Relaxed point defects in Bi4In6AlTlS18 (Pm)

Each is one defect in a periodic cell, named by the atoms that it adds and removes. Nearby atoms may have rearranged, and its site needn't be the most stable one. Unless it was free, the lattice is the bulk crystal's, which may come from another functional.

One S vacancy (Al3Bi12In18S53Tl3), relaxed in HSE06+D3(BJ):
89
Lattice="10.8971 0 0.0249 0 11.578 0 -1.0105 0 15.7595" pbc="T T T"
S 9.891 5.787 0.84
S 9.891 9.65 0.84
S 9.926 1.93 0.885
In 7.928 3.861 1.149
In 7.941 7.719 1.141
In 7.928 11.576 1.149
S 6.3 1.93 1.195
S 6.297 5.795 1.2
S 6.297 9.643 1.2
S 2.831 1.93 1.35
S 2.852 5.803 1.311
S 2.852 9.634 1.311
Bi 1.005 3.871 1.698
Bi 1.015 7.719 1.653
Bi 1.005 11.566 1.698
In 4.952 1.93 3.221
In 4.993 5.806 3.249
In 4.993 9.631 3.249
S 9.045 3.87 3.387
S 9.044 7.719 3.389
S 9.045 11.568 3.387
S 3.749 3.881 4.119
S 3.749 11.556 4.119
S 3.753 7.719 4.171
S 0.724 1.93 4.858
S 0.757 5.803 4.872
S 0.757 9.634 4.872
In 9.034 1.93 4.981
In 9.052 5.796 4.996
In 9.052 9.641 4.996
S 6.511 1.93 5.296
S 6.53 5.799 5.342
S 6.53 9.639 5.342
In 5.141 3.874 6.353
In 5.118 7.719 6.433
In 5.141 11.563 6.353
Bi 1.057 0.003 6.665
Bi 1.057 3.857 6.665
Bi 1.06 7.719 6.679
S 9.309 3.865 6.862
S 9.333 7.719 6.884
S 9.309 11.573 6.862
S 3.479 1.93 7.032
S 3.619 5.757 7.326
S 3.619 9.68 7.326
S 6.099 0.162 8.699
S 6.099 3.697 8.699
S 6.168 7.719 8.706
S 0.456 1.93 8.842
S 0.43 5.773 8.874
S 0.43 9.665 8.874
Al 4.434 1.93 9.05
Bi 8.718 1.93 9.058
Bi 8.703 5.791 9.174
Bi 8.703 9.646 9.174
Al 4.686 5.73 9.385
Al 4.686 9.707 9.385
S 3.354 0.103 10.147
S 3.354 3.756 10.147
S 3.38 7.719 10.181
In 0.869 0.031 10.706
In 0.869 3.829 10.706
In 0.897 7.719 10.685
S 9.116 0.04 10.907
S 9.116 3.82 10.907
S 9.149 7.719 10.931
S 5.975 5.645 11.371
S 5.975 9.792 11.371
Tl 5.068 0.459 12.309
S 0.913 1.93 12.337
Tl 5.068 3.4 12.309
S 0.928 5.779 12.276
S 0.928 9.658 12.276
Tl 4.895 7.719 12.365
Bi 9.016 5.789 14.02
Bi 9.016 9.649 14.02
Bi 9.082 1.93 14.066
S 7.183 0.029 14.334
S 7.183 3.83 14.334
S 7.167 7.719 14.321
S 3.707 3.862 14.439
S 3.707 11.576 14.439
In 2.124 1.93 14.55
In 2.076 5.756 14.491
S 3.674 7.719 14.497
In 2.076 9.681 14.491
S 0.094 7.719 14.829
S 0.11 3.868 14.873
S 0.11 11.569 14.873
